Relaxed crystal structures

Ge2SbSe2 (R3m), relaxed in HSE06+D3:
{"group": "R3m", "cell": {"a": 3.969, "c": 54.482}, "sites": [["Sb", "3a", 0, 0, 0], ["Sb", "3a", 0, 0, 0.6967], ["Ge", "3a", 0, 0, 0.4012], ["Se", "3a", 0, 0, 0.0901], ["Ge", "3a", 0, 0, 0.7985], ["Se", "3a", 0, 0, 0.4889], ["Ge", "3a", 0, 0, 0.1976], ["Se", "3a", 0, 0, 0.888], ["Ge", "3a", 0, 0, 0.5966], ["Se", "3a", 0, 0, 0.2873]]}

MgSb2I2 (R3m), relaxed in HSE06+D3:
{"group": "R3m", "cell": {"a": 4.068, "c": 68.335}, "sites": [["Sb", "3a", 0, 0, 0], ["Sb", "3a", 0, 0, 0.69], ["I", "3a", 0, 0, 0.4037], ["Mg", "3a", 0, 0, 0.0948], ["I", "3a", 0, 0, 0.7858], ["Sb", "3a", 0, 0, 0.4996], ["Sb", "3a", 0, 0, 0.1896], ["I", "3a", 0, 0, 0.904], ["Mg", "3a", 0, 0, 0.2617], ["I", "3a", 0, 0, 0.6194]]}

Cu2SbI2 (R3m), relaxed in HSE06+D3:
{"group": "R3m", "cell": {"a": 4.089, "c": 57.501}, "sites": [["Sb", "3a", 0, 0, 0], ["Sb", "3a", 0, 0, 0.6942], ["I", "3a", 0, 0, 0.4138], ["Cu", "3a", 0, 0, 0.1007], ["Cu", "3a", 0, 0, 0.4591], ["I", "3a", 0, 0, 0.146], ["I", "3a", 0, 0, 0.5343], ["Cu", "3a", 0, 0, 0.888], ["Cu", "3a", 0, 0, 0.5795], ["I", "3a", 0, 0, 0.9334]]}

Na2SnSbI (R3m), relaxed in HSE06+D3:
{"group": "R3m", "cell": {"a": 4.249, "c": 28.618}, "sites": [["Sb", "3a", 0, 0, 0], ["Sn", "3a", 0, 0, 0.3844], ["Na", "3a", 0, 0, 0.796], ["I", "3a", 0, 0, 0.1942], ["Na", "3a", 0, 0, 0.5934]]}

Na4Sn2Sb2IBr (R3m), relaxed in HSE06+D3:
{"group": "R3m", "cell": {"a": 4.219, "c": 56.162}, "sites": [["Sb", "3a", 0, 0, 0], ["Sn", "3a", 0, 0, 0.6928], ["Na", "3a", 0, 0, 0.3997], ["I", "3a", 0, 0, 0.0997], ["Na", "3a", 0, 0, 0.8002], ["Sb", "3a", 0, 0, 0.5044], ["Sn", "3a", 0, 0, 0.1972], ["Na", "3a", 0, 0, 0.9044], ["Br", "3a", 0, 0, 0.5996], ["Na", "3a", 0, 0, 0.2955]]}

K4Sn2Sb2BrCl (R3m), relaxed in HSE06+D3:
{"group": "R3m", "cell": {"a": 4.34, "c": 60.909}, "sites": [["Sb", "3a", 0, 0, 0], ["Sn", "3a", 0, 0, 0.6898], ["K", "3a", 0, 0, 0.3981], ["Br", "3a", 0, 0, 0.097], ["K", "3a", 0, 0, 0.7964], ["Sb", "3a", 0, 0, 0.5028], ["Sn", "3a", 0, 0, 0.1926], ["K", "3a", 0, 0, 0.901], ["Cl", "3a", 0, 0, 0.597], ["K", "3a", 0, 0, 0.2935]]}

RbNaSnSbBr (R3m), relaxed in HSE06+D3:
{"group": "R3m", "cell": {"a": 4.294, "c": 30.057}, "sites": [["Sb", "3a", 0, 0, 0], ["Sn", "3a", 0, 0, 0.381], ["Rb", "3a", 0, 0, 0.8039], ["Br", "3a", 0, 0, 0.2109], ["Na", "3a", 0, 0, 0.5959]]}

Rb2Na2Sn2Sb2BrCl (R3m), relaxed in HSE06+D3:
{"group": "R3m", "cell": {"a": 4.275, "c": 59.513}, "sites": [["Sb", "3a", 0, 0, 0], ["Sn", "3a", 0, 0, 0.6908], ["Na", "3a", 0, 0, 0.3957], ["Br", "3a", 0, 0, 0.088], ["Rb", "3a", 0, 0, 0.7926], ["Sb", "3a", 0, 0, 0.5028], ["Sn", "3a", 0, 0, 0.1936], ["Na", "3a", 0, 0, 0.8986], ["Cl", "3a", 0, 0, 0.5882], ["Rb", "3a", 0, 0, 0.2898]]}

Na4Pb2Sb2IBr (R3m), relaxed in HSE06+D3:
{"group": "R3m", "cell": {"a": 4.311, "c": 54.89}, "sites": [["Sb", "3a", 0, 0, 0], ["Pb", "3a", 0, 0, 0.6944], ["Na", "3a", 0, 0, 0.4012], ["I", "3a", 0, 0, 0.1], ["Na", "3a", 0, 0, 0.8016], ["Sb", "3a", 0, 0, 0.5045], ["Pb", "3a", 0, 0, 0.1989], ["Na", "3a", 0, 0, 0.9062], ["Br", "3a", 0, 0, 0.5997], ["Na", "3a", 0, 0, 0.2969]]}

Rb2Na2Sn2Sb2BrCl (R3m), relaxed in r2SCAN:
{"group": "R3m", "cell": {"a": 4.367, "c": 61.154}, "sites": [["Sb", "3a", 0, 0, 0], ["Sn", "3a", 0, 0, 0.6902], ["Na", "3a", 0, 0, 0.3959], ["Br", "3a", 0, 0, 0.0883], ["Rb", "3a", 0, 0, 0.7926], ["Sb", "3a", 0, 0, 0.5028], ["Sn", "3a", 0, 0, 0.1929], ["Na", "3a", 0, 0, 0.8988], ["Cl", "3a", 0, 0, 0.5884], ["Rb", "3a", 0, 0, 0.2898]]}

K2Na2Sn2Sb2IBr (R3m), relaxed in HSE06+D3:
{"group": "R3m", "cell": {"a": 4.3, "c": 59.65}, "sites": [["Sb", "3a", 0, 0, 0], ["Sn", "3a", 0, 0, 0.6907], ["Na", "3a", 0, 0, 0.395], ["I", "3a", 0, 0, 0.0917], ["K", "3a", 0, 0, 0.7972], ["Sb", "3a", 0, 0, 0.5043], ["Sn", "3a", 0, 0, 0.195], ["Na", "3a", 0, 0, 0.8996], ["Br", "3a", 0, 0, 0.5918], ["K", "3a", 0, 0, 0.2928]]}

Rb2Na2Sn2Sb2BrCl (P-3m1), relaxed in HSE06+D3:
{"group": "P-3m1", "cell": {"a": 4.286, "c": 19.755}, "sites": [["Rb", "2d", "1/3", "2/3", 0.3983], ["Na", "2d", "1/3", "2/3", 0.9194], ["Sn", "2d", "1/3", "2/3", 0.1907], ["Sb", "2d", "1/3", "2/3", 0.7364], ["Br", "1a", 0, 0, 0], ["Cl", "1b", 0, 0, 0.5]]}

Rb2Na2Sn2Sb2BrCl (R3m), relaxed in HSE06+D3:
{"group": "R3m", "cell": {"a": 4.321, "c": 58.309}, "sites": [["Sb", "3a", 0, 0, 0], ["Sn", "3a", 0, 0, 0.6911], ["Na", "3a", 0, 0, 0.06], ["Sb", "3a", 0, 0, 0.4273], ["Sn", "3a", 0, 0, 0.7853], ["Na", "3a", 0, 0, 0.4893], ["Br", "3a", 0, 0, 0.1822], ["Rb", "3a", 0, 0, 0.887], ["Cl", "3a", 0, 0, 0.5874], ["Rb", "3a", 0, 0, 0.2892]]}
